Relaxed structures: amorphous B58Si25H9C8 at 1.872 g/cm³

A learned potential made each cell by melting and quenching, and DFT then relaxed it at 0 K.

A cell of the glass, at a fixed density (B62C8H10Si27), relaxed in r2SCAN+rVV10:
107
Lattice="11.0829 0 0 0 11.0829 0 0 0 11.0829" pbc="T T T"
B 3.444 6.302 0.025
C 5.816 9.492 0.006
Si 4.228 2.343 0.184
B 11.022 1.564 0.266
Si 8.641 10.784 0.257
B 7.232 2.632 0.543
B 1.785 5.209 0.504
Si 3.993 9.288 0.456
B 1.784 6.973 0.63
H 6.312 8.97 0.843
B 8.676 1.719 1.025
Si 8.531 7.089 1.02
B 7.053 0.907 1.132
Si 10.15 5.401 1.309
B 3.381 7.54 1.285
Si 9.98 9.129 1.408
B 2.835 1.664 1.481
Si 6.476 5.845 1.485
B 4.437 6.138 1.453
C 10.947 2.254 1.641
B 6.894 3.756 1.813
C 1.964 4.627 1.945
B 0.933 5.97 1.861
Si 2.984 10.731 2.065
C 9.702 2.084 2.256
Si 1.453 2.86 2.349
B 3.514 4.983 2.426
B 1.898 7.407 2.393
B 4.014 1.705 2.74
Si 8.439 4.725 2.679
B 3.556 6.771 2.873
Si 0.977 9.279 2.89
Si 6.224 0.879 2.952
C 4.459 0.232 3.22
B 2.074 5.762 3.203
B 6.329 3.149 3.31
Si 4.294 3.537 3.646
H 4.135 7.186 3.83
B 9.637 2.12 3.92
C 1.361 2.958 4.2
B 8.127 5.519 4.399
H 6.684 7.609 4.404
B 3.823 0.26 4.596
B 6.83 1.874 4.568
B 10.972 2.649 4.79
B 5.961 3.72 4.914
Si 1.811 4.589 4.877
H 10.024 7.039 4.89
Si 0.43 10.426 5.003
B 8.472 1.755 5.101
B 7.264 6.815 5.084
B 2.266 0.266 5.237
B 10.21 0.968 5.2
B 1.384 1.804 5.211
B 9.063 6.517 5.377
B 9.475 3.219 5.506
B 6.934 5.007 5.494
H 1.282 7.01 5.534
C 4.49 3.442 5.564
B 8.768 4.722 5.747
Si 5.235 1.693 5.773
B 3.72 0.214 6.271
B 0.668 7.705 6.278
C 0.328 9.149 6.297
B 2.511 1.352 6.422
B 10.785 2.475 6.495
B 9.253 1.751 6.64
B 8.049 7.366 6.598
B 6.573 6.37 6.669
H 8.231 8.531 6.792
B 3.741 3.892 6.921
B 2.04 4.392 6.888
H 5.443 6.638 6.916
B 9.135 5.906 7.047
H 4.121 10.456 7.047
B 7.559 4.849 7.11
H 3.34 6.53 7.196
B 2.465 2.721 7.313
B 10.884 8.524 7.474
B 0.746 3.264 7.661
B 3.146 5.5 7.763
Si 10.956 6.474 7.861
B 7.72 6.322 7.965
Si 5.226 1.336 8.066
B 3.869 2.804 8.402
B 1.446 5.247 8.397
Si 6.47 4.104 8.554
B 4.473 4.472 8.57
Si 8.57 1.389 8.734
B 0.453 4.008 9.212
B 6.64 0.812 9.344
Si 1.921 2.528 9.297
Si 10.007 8.333 9.257
B 3.388 5.418 9.604
Si 8.719 6.395 9.693
B 7.035 2.58 9.788
B 3.585 3.694 9.897
B 1.871 4.482 10.081
H 5.947 8.822 10.224
Si 2.224 9.879 10.208
Si 9.837 4.361 10.278
B 9.617 1.228 10.52
B 8.659 2.732 10.496
Si 0.599 8.389 10.849
B 6.61 10.878 10.831
Si 1.808 0.919 10.937
B 6.036 1.499 10.891

A cell of the glass, at a fixed density (B61C9H9Si26), relaxed in r2SCAN+rVV10:
105
Lattice="11.0154 0 0 0 11.0154 0 0 0 11.0154" pbc="T T T"
B 7.229 1.193 0.046
B 9.635 3.203 0.119
B 3.487 7.626 0.141
B 9.89 0.429 0.189
B 10.379 8.562 0.398
H 10.794 3.117 0.486
Si 7.288 10.148 0.492
C 3.203 0.08 0.642
B 3.96 2.964 0.579
C 6.161 8.643 0.585
B 7.062 7.335 0.707
B 9.285 9.927 0.783
Si 10.468 6.672 1.137
B 3.24 6.468 1.197
B 0.839 8.25 1.223
B 6.695 2.457 1.259
B 3.543 1.509 1.351
Si 4.078 4.739 1.615
B 5.163 1.951 1.669
Si 8.392 3.537 1.679
B 6.591 0.771 1.763
B 1.729 6.898 1.964
B 3.406 8.01 1.966
Si 3.079 10.034 2.179
B 7.505 6.718 2.251
Si 2.491 2.96 2.415
Si 5.387 8.796 2.383
B 1.776 8.613 2.604
Si 8.743 9.807 2.623
B 7.651 2.092 2.909
C 5.332 4.56 2.939
B 8.175 5.149 2.907
H 1.371 6.172 2.853
B 9.224 6.573 2.854
B 5.784 3.046 2.985
B 4.256 1.912 3.147
B 5.84 10.714 3.101
B 7.576 0.316 3.177
B 6.444 5.643 3.332
B 8.225 7.997 3.288
B 6.506 7.464 3.508
B 3.825 0.129 3.684
B 4.245 3.712 3.837
B 6.899 2.792 4.308
B 9.204 5.538 4.399
B 5.049 0.688 4.495
B 7.863 1.39 4.558
B 7.54 5.042 4.553
B 9.26 7.301 4.565
Si 1.408 8.406 4.559
B 6.715 0.022 4.668
B 6.468 6.435 4.943
B 7.543 7.871 4.909
H 8.906 1.403 5.138
H 7.239 3.861 5.076
B 6.292 1.572 5.414
B 10.694 7.766 5.384
B 3.63 0.176 5.518
H 2.87 1.106 5.716
B 8.104 6.379 5.661
B 1.125 6.64 5.703
Si 10.702 5.042 5.767
Si 4.069 4.095 5.897
Si 7.039 9.516 5.978
Si 2.779 9.477 6.12
Si 5.003 6.328 6.33
Si 1.955 4.872 6.454
C 5.819 1.664 6.865
B 0.04 6.905 6.937
B 4.427 8.275 6.859
Si 10.826 8.95 7.059
C 5.61 9.318 7.23
Si 4.803 0.072 7.257
C 8.193 6.383 7.267
B 4.65 2.676 7.361
B 1.658 6.541 7.413
Si 8.69 9.554 7.772
B 1.538 9.668 7.805
H 7.061 3.154 8.035
Si 9.771 5.73 7.968
C 6.305 2.368 8.081
Si 2.828 8 8.147
Si 6.535 6.151 8.169
H 1.72 1.663 8.269
B 7.869 7.685 8.349
B 6.221 8.591 8.52
Si 1.023 0.405 8.634
B 4.026 2.209 8.869
Si 9.647 0.513 9.069
C 4.375 0.56 9.071
Si 6.011 1.318 9.554
B 2.218 9.441 9.566
H 3.634 4.198 9.715
C 3.51 3.156 10.042
B 3.768 8.696 9.97
H 2.413 3.009 10.075
Si 7.798 6.521 10.092
B 5.481 8.717 10.15
B 3.718 10.604 10.183
Si 9.637 5.1 10.341
B 10.239 9.907 10.453
B 0.393 0.154 10.684
B 8.897 1.677 10.684
B 1.954 10.761 10.685
B 0.825 9.321 10.787

A cell of the glass, at a fixed density (B62C8H10Si27), relaxed in r2SCAN+rVV10:
107
Lattice="11.0829 0 0 0 11.0829 0 0 0 11.0829" pbc="T T T"
Si 2.211 7.126 0.027
Si 9.025 1.938 0.088
B 0.09 4.72 0.083
B 8.601 6.606 0.081
B 10.586 0.333 0.344
B 1.894 5.127 0.305
B 9.619 3.848 0.502
H 7.19 4.623 0.466
B 0.211 7.76 0.456
B 8.312 4.997 0.628
B 9.587 7.778 0.993
B 4.86 8.92 1.059
H 5.752 6.422 1.228
B 3.514 7.821 1.471
B 9.403 0.559 1.639
B 0.681 5.457 1.579
B 10.798 3.995 1.714
Si 1.686 10.448 1.762
B 8.899 6.273 1.908
B 5.258 7.242 1.94
B 10.875 7.006 2.023
H 5.25 0.194 2.051
B 0.173 0.706 2.056
B 9.157 4.483 2.095
B 6.303 8.883 2.135
Si 8.436 9.174 2.071
B 3.475 9.492 2.124
Si 2.558 4.962 2.241
B 5.063 10.135 2.324
Si 0.686 2.566 2.689
B 10.473 5.486 2.716
B 3.616 6.636 2.753
B 8.547 11.034 3.013
B 2.823 8.188 3.086
B 0.23 10.337 3.191
Si 0.869 8.43 3.26
B 10.118 0.569 3.397
B 6.292 7.758 3.426
B 2.024 3.548 3.651
Si 8.023 6.865 3.678
B 5.068 6.607 3.763
B 5.823 9.461 3.755
H 6.041 1.277 3.883
B 10.593 7.086 3.938
B 3.994 9.366 3.925
B 9.743 10.038 3.934
Si 8.662 3.883 3.952
Si 6.848 0.064 4.219
H 5.432 5.546 4.186
B 9.358 8.314 4.189
B 3.628 7.345 4.387
B 0.413 3.637 4.641
B 10.35 5.343 4.647
H 3.479 10.172 4.643
Si 10.037 2.097 4.739
B 5.164 8.157 4.735
B 8.514 5.449 5.068
C 9.378 9.37 5.345
Si 2.377 3.888 5.508
Si 2.713 6.22 5.844
Si 0.407 6.673 5.874
H 6.93 2.591 6.008
B 0.022 4.481 6.083
B 7.15 0.16 6.215
B 8.508 10.139 6.459
Si 5.958 8.204 6.608
Si 9.182 1.051 6.701
B 10.077 9.1 6.677
B 7.203 1.807 6.87
Si 8.115 5.376 7.022
H 4.899 0.734 7.11
C 6.896 9.791 7.182
B 10.569 7.643 7.354
B 5.964 0.821 7.643
C 10.635 4.229 7.588
Si 2.552 2.922 7.652
B 9.057 7.11 7.761
C 9.083 3.812 7.867
B 9.613 10.444 7.91
Si 6.034 6.241 8.029
B 8.437 2.35 8.112
Si 3.523 6.025 8.067
B 8.152 9.427 8.083
B 10.842 9.132 8.248
B 6.732 2.21 8.515
B 0.774 4.085 8.528
Si 2.337 0.909 8.655
H 6.14 3.225 8.741
B 6.283 10.28 8.655
B 9.569 4.864 8.78
C 8.445 8.14 8.797
B 9.514 0.808 8.91
B 2.335 4.509 8.86
Si 1.601 9.729 8.914
C 9.996 7.889 9.012
Si 3.288 8.103 9.193
B 6.304 0.73 9.382
B 7.889 1.463 9.583
Si 0.987 2.212 9.913
Si 7.135 7.356 9.906
C 10.508 1.27 10.114
Si 5.355 8.945 10.096
H 5.454 0.861 10.215
C 1.266 4.045 10.158
B 9.636 5.324 10.41
B 10.175 7.09 10.423
Si 0.49 9.67 11.033

A cell of the glass, at a fixed density (B61C9H9Si26), relaxed in r2SCAN+rVV10:
105
Lattice="11.0154 0 0 0 11.0154 0 0 0 11.0154" pbc="T T T"
B 5.183 0.202 0.039
B 4.264 1.764 0.046
Si 0.039 6.371 0.04
B 0.154 3.159 0.122
B 2.897 8.529 0.517
B 2.742 10.207 0.593
Si 0.781 8.429 0.702
B 8.808 10.358 0.831
Si 7.417 2.379 1.012
B 10.229 0.359 1.094
B 5.875 5.539 1.086
Si 7.842 5.568 1.073
B 3.938 6.936 1.085
B 2.761 5.757 1.335
B 10.358 9.65 1.373
B 8.643 0.923 1.712
Si 4.066 2.701 1.688
C 5.32 6.761 1.81
H 8.352 7.981 1.833
B 2.348 7.503 2.024
B 3.382 9.239 2.004
Si 5.766 10.609 1.953
B 8.805 9.062 2.071
Si 0.349 2.984 2.23
B 5.243 4.393 2.325
Si 10.682 5.353 2.294
B 7.769 10.49 2.284
B 3.339 4.516 2.444
B 6.052 2.789 2.512
B 0.107 10.754 2.514
Si 2.106 10.887 2.474
C 8.822 5.332 2.594
B 10.155 1.223 2.675
B 5.107 1.3 2.867
B 2.343 2.98 2.889
C 4.706 9.161 2.902
B 3.228 1.4 3.078
B 5.128 7.571 3.081
B 10.241 9.246 3.117
Si 0.443 7.504 3.175
B 8.628 0.602 3.475
C 8.11 4.914 3.628
C 2.239 7.54 3.711
B 8.595 9.83 3.727
B 4.504 4.984 3.797
B 5.936 3.87 3.922
B 10.13 10.849 3.97
B 2.989 4.031 4.143
Si 2.854 9.28 4.11
B 5.853 2.171 4.244
B 4.345 1.273 4.394
C 4.749 6.594 4.352
B 2.897 2.308 4.51
C 7.219 4.597 4.525
B 3.203 6.716 4.62
Si 4.876 10.329 4.592
H 8.125 7.313 4.73
Si 7.489 1.196 5.034
B 4.466 3.185 4.96
H 10.606 0.003 5.053
H 2.084 1.994 5.33
Si 7.054 9.784 5.318
B 5.777 6.646 5.703
Si 2.726 5.104 5.783
B 7.587 7.007 5.751
B 7.042 5.366 5.898
B 6.515 8.119 6.584
H 9.519 5.485 6.705
Si 4.328 3.695 6.892
B 8.418 5.919 6.903
B 5.593 5.307 6.987
H 5.612 0.175 7.096
Si 8.631 1.529 7.069
B 5.24 7.057 7.386
Si 8.425 7.987 7.466
B 7.202 4.885 7.632
H 4.098 7.424 7.614
H 2.733 0.058 7.915
B 5.273 0.599 8.158
B 4.365 2.175 8.324
Si 7.709 3.109 8.428
B 6.534 7.619 8.45
Si 9.915 0.113 8.49
B 6.06 5.873 8.588
B 7.797 6.29 8.566
B 3.554 0.511 8.652
B 6.068 1.985 8.944
H 0.932 4.185 9.293
Si 5.032 8.477 9.507
B 4.776 10.468 9.458
B 6.29 0.349 9.631
B 3.182 1.884 9.718
B 4.842 2.893 9.871
Si 8.18 10.726 9.94
Si 8.996 5.84 10.141
B 1.631 2.498 10.152
Si 5.058 4.933 10.161
C 1.237 3.978 10.346
Si 10.783 1.269 10.382
B 3.509 0.252 10.467
Si 9.01 3.447 10.484
C 3.776 7.583 10.601
B 6.01 1.749 10.691
B 3.482 6.028 10.718
B 1.707 5.297 10.997

A cell of the glass, at a fixed density (B62C8H10Si27), relaxed in r2SCAN+rVV10:
107
Lattice="11.0829 0 0 0 11.0829 0 0 0 11.0829" pbc="T T T"
B 3.154 0.539 0.028
C 0.689 3.263 0.09
B 4.906 11.08 0.054
H 10.862 3.045 0.686
B 3.651 10.085 0.652
B 1.857 2.923 1.093
Si 6.554 0.065 1.24
C 2.677 1.611 1.167
B 3.448 4.45 1.334
B 6.475 3.812 1.446
H 5.519 7.289 1.461
B 3.976 2.379 1.587
Si 7.599 2.03 1.876
H 8.518 7.65 1.865
H 1.299 4.869 2.1
C 2.07 4.101 2.219
B 4.797 3.694 2.292
Si 2.003 7.911 2.397
B 5.984 7.854 2.398
B 6.721 9.469 2.398
B 7.691 8.043 2.628
B 3.137 1.129 2.675
Si 3.367 10.099 2.681
B 3.447 4.746 3.04
Si 7.002 4.863 3.091
B 4.581 2.076 3.201
B 5.163 9.205 3.195
H 9.019 10.032 3.27
Si 9.384 1.885 3.613
B 6.789 6.841 3.609
B 8.038 9.445 3.622
B 2.291 3.519 3.723
Si 6.276 1.194 3.798
Si 1.146 9.468 3.895
C 3.075 2.131 3.995
Si 3.351 6.54 4.007
B 4.115 3.508 4.129
B 5.154 7.54 4.123
B 6.445 10.257 4.106
Si 10.931 0.326 4.478
B 8.045 7.946 4.672
B 5.119 9.197 4.758
B 7.468 4.034 4.925
Si 1.38 4.645 5.117
B 7.135 2.325 5.24
B 8.756 2.884 5.232
B 6.576 6.9 5.321
B 7.753 9.663 5.305
C 4.626 3.863 5.605
Si 9.873 7.603 5.748
Si 3.245 1.52 5.811
Si 10.455 5.393 5.925
B 2.562 6.054 5.937
B 7.002 5.304 6.017
B 6.079 9.8 5.979
B 6.089 3.631 6.092
B 8.757 4.475 6.131
B 5.351 8.169 6.075
Si 0.912 8.665 6.125
Si 9.176 10.932 6.072
B 7.039 8.373 6.35
B 8.288 1.632 6.404
Si 1.039 1.12 6.529
B 3.931 5.02 6.46
Si 5.204 0.393 6.715
B 6.59 1.898 6.845
B 3.619 3.268 6.759
B 9.422 2.842 6.911
B 2.279 4.473 6.92
B 0.657 3.943 7
B 2.082 7.318 7.045
C 11.027 2.554 7.07
Si 3.909 7.979 7.519
B 6.253 4.876 7.575
B 7.832 5.458 7.616
Si 10.909 10.156 7.593
Si 8.204 7.436 7.71
B 6.237 3.146 7.922
B 8.917 4.149 7.982
B 4.765 5.537 8.013
B 7.976 2.479 8.102
B 3.44 4.447 8.145
C 1.199 0.166 8.342
B 4.165 11.011 8.305
Si 10.738 5.048 8.408
H 4.661 6.758 8.412
B 0.229 3.092 8.545
Si 10.14 8.227 8.569
B 7.346 4.214 8.758
Si 4.494 2.791 8.927
Si 0.981 6.909 8.891
H 8.215 1.744 9.015
B 3.972 9.432 8.963
B 2.665 10.77 9.034
H 6.486 10.671 9.148
B 0.813 1.286 9.243
B 5.333 10.65 9.48
B 4.039 0.945 9.681
B 4.244 4.834 9.665
C 0.606 2.525 9.881
B 2.974 9.275 10.379
Si 6.153 4.271 10.461
B 4.741 9.389 10.61
H 5.481 8.492 10.849
Si 2.324 7.347 10.945
H 0.64 4.347 10.995
B 3.453 5.444 11.01

A cell of the glass, at a fixed density (B61C9H9Si26), relaxed in r2SCAN+rVV10:
105
Lattice="11.0154 0 0 0 11.0154 0 0 0 11.0154" pbc="T T T"
Si 1.952 2.943 0.006
Si 3.236 5.333 0.016
Si 10.108 8.266 0.207
H 6.392 6.989 0.338
Si 3.807 9.475 0.257
B 7.248 9.497 0.27
Si 8.991 1.202 0.62
Si 2.742 0.737 0.684
B 6.792 1.379 0.706
B 10.19 10.539 0.729
H 9.428 3.565 0.997
Si 1.267 7.753 0.965
B 6.662 7.947 1
B 5.636 9.412 1.079
B 8.383 8.477 1.258
B 6.725 10.807 1.325
B 8.394 10.21 1.496
C 9.484 2.698 1.672
Si 5.593 2.811 1.708
B 0.291 0.043 1.912
Si 2.365 5.948 2.085
Si 1.953 9.742 2.058
B 10.856 2.514 2.402
Si 1.554 3.69 2.36
Si 7.747 2.482 2.469
B 5.692 8.386 2.521
B 3.197 1.024 2.634
B 7.444 7.767 2.612
B 5.758 10.19 2.69
C 0.272 1.118 3.033
B 8.503 9.197 2.984
B 7.455 10.683 2.974
H 7.674 6.68 3.068
B 4.469 1.988 3.257
B 4.571 0.154 3.4
B 2.749 2.51 3.532
Si 3.953 7.163 3.512
B 2.888 10.649 3.638
C 7.853 1.075 3.726
B 6.85 9.088 3.674
B 1.757 1.065 3.763
H 0.237 6.835 4.237
Si 9.707 0.935 4.252
Si 9.868 9.659 4.635
B 5.1 1.225 4.742
H 2.064 4.534 4.814
B 3.893 2.631 4.887
B 6.84 1.455 4.957
Si 5.507 6.148 4.951
B 4.037 10.711 5.043
B 2.339 0.165 5.209
B 2.14 1.94 5.285
B 0.801 6.694 5.283
B 2.543 7.044 5.386
B 1.891 5.359 5.64
Si 6.537 8.287 5.553
C 10.069 1.834 5.822
Si 4.738 4.192 5.928
H 10.534 4.532 5.906
B 3.741 1.213 5.969
Si 0.894 10.007 6.019
C 7.47 2.046 6.24
B 0.596 1.964 6.341
B 0.282 5.34 6.326
B 1.301 8.061 6.366
Si 4.518 9.223 6.428
H 9.655 7.357 6.486
Si 8.672 8.877 6.518
C 8.943 1.965 6.635
B 3.293 5.833 6.553
B 10.871 7.018 6.74
B 6.811 3.394 6.904
B 3.118 7.774 6.88
H 7.473 4.358 7.148
B 4.697 1.405 7.515
B 1.708 4.982 7.497
B 6.56 1.778 7.583
B 5.352 3.045 7.621
B 0.687 0.062 7.795
C 0.81 1.704 7.878
B 0.103 5.789 8.02
B 9.02 1.559 8.142
B 3.231 6.485 8.084
B 0.366 7.588 8.312
C 8.955 9.448 8.274
Si 5.104 10.465 8.384
Si 1.992 3.076 8.52
H 10.266 5.184 8.599
B 2.177 7.914 8.576
B 10.198 10.418 8.579
B 4.063 2.737 8.685
B 10.555 1.157 8.761
C 7.584 1.304 8.792
B 1.505 6.295 8.798
B 3.985 1.104 9.029
B 10.203 8.658 9.133
Si 1.793 9.977 9.264
Si 7.413 10.175 9.262
B 2.974 6.691 9.641
B 3.507 10.907 9.918
B 7.213 1.472 10.196
B 10.88 9.926 10.222
B 10.415 0.546 10.324
B 2.573 8.12 10.459
Si 4.328 3.313 10.699
